Relaxed structures from a DFT study of perovskite BaZrO3; (001) film at -2% biaxial strain

They can include metastable forms, forms that only their symmetry keeps from distorting, and reference structures, such as a clean host or a free molecule. Many lattices were held, and may come from another functional. Learned potentials proposed many of the starting structures, and made any amorphous part.

A crystal, started in the perovskite structure (BaZrO3), loosely relaxed in PBEsol while clamped as a (001) film:
{"group": "Cmcm", "cell": {"a": 8.189, "b": 8.189, "c": 8.48}, "sites": [["Ba", "4c", 0, 0.0007, 0.25], ["Ba", "4c", 0, 0.4995, 0.75], ["O", "8e", 0.2228, 0, 0], ["O", "8f", 0, 0.2771, 0.0026], ["O", "8g", 0.2475, 0.2502, 0.75], ["Zr", "8d", 0.25, 0.25, 0]]}

A crystal, started in the perovskite structure (BaZrO3), relaxed in PBEsol while clamped as a (001) film:
{"group": "I4/mcm", "cell": {"a": 5.79, "c": 8.481}, "sites": [["Ba", "4b", 0, 0.5, 0.25], ["O", "4a", 0, 0, 0.25], ["O", "8h", 0.2143, 0.2857, 0.5], ["Zr", "4c", 0, 0, 0]]}

A crystal, started in the perovskite structure (BaZrO3), relaxed in r2SCAN+rVV10 while clamped as a (001) film:
{"group": "I4/mcm", "cell": {"a": 5.812, "c": 8.502}, "sites": [["Ba", "4b", 0, 0.5, 0.25], ["O", "4a", 0, 0, 0.25], ["O", "8h", 0.2202, 0.2798, 0.5], ["Zr", "4c", 0, 0, 0]]}

A crystal, started in the perovskite structure (BaZrO3), relaxed in LDA while clamped as a (001) film:
{"group": "I4/mcm", "cell": {"a": 5.746, "c": 8.422}, "sites": [["Ba", "4b", 0, 0.5, 0.25], ["O", "4a", 0, 0, 0.25], ["O", "8h", 0.2116, 0.2884, 0.5], ["Zr", "4c", 0, 0, 0]]}
